Relaxed crystal structures

Ir2HfAl (I4/mmm), relaxed in r2SCAN:
{"group": "I4/mmm", "cell": {"a": 4.226, "c": 6.963}, "sites": [["Ir", "4d", 0, 0.5, 0.25], ["Hf", "2a", 0, 0, 0], ["Al", "2b", 0, 0, 0.5]]}

LuIr2Al (Fm-3m), no spin, relaxed in r2SCAN:
{"group": "Fm-3m", "cell": {"a": 6.348}, "sites": [["Lu", "4a", 0, 0, 0], ["Ir", "8c", 0.25, 0.25, 0.25], ["Al", "4b", 0.5, 0.5, 0.5]]}

Ta2OsAl (Fm-3m), relaxed in r2SCAN:
{"group": "Fm-3m", "cell": {"a": 6.363}, "sites": [["Ta", "8c", 0.25, 0.25, 0.25], ["Os", "4a", 0, 0, 0], ["Al", "4b", 0.5, 0.5, 0.5]]}

Ta2OsAl (F-43m), no spin, relaxed in r2SCAN:
{"group": "F-43m", "cell": {"a": 6.348}, "sites": [["Ta", "4a", 0, 0, 0], ["Al", "4b", 0.5, 0.5, 0.5], ["Os", "4c", 0.25, 0.25, 0.25], ["Ta", "4d", 0.75, 0.75, 0.75]]}

Os2NbAl (Fm-3m), relaxed in r2SCAN:
{"group": "Fm-3m", "cell": {"a": 6.194}, "sites": [["Os", "8c", 0.25, 0.25, 0.25], ["Nb", "4a", 0, 0, 0], ["Al", "4b", 0.5, 0.5, 0.5]]}

HfTa3Os8Al4 (Pm-3m), no spin, relaxed in r2SCAN:
{"group": "Pm-3m", "cell": {"a": 6.21}, "sites": [["Hf", "1a", 0, 0, 0], ["Ta", "3c", 0, 0.5, 0.5], ["Al", "1b", 0.5, 0.5, 0.5], ["Al", "3d", 0.5, 0, 0], ["Os", "8g", 0.2529, 0.2529, 0.2529]]}
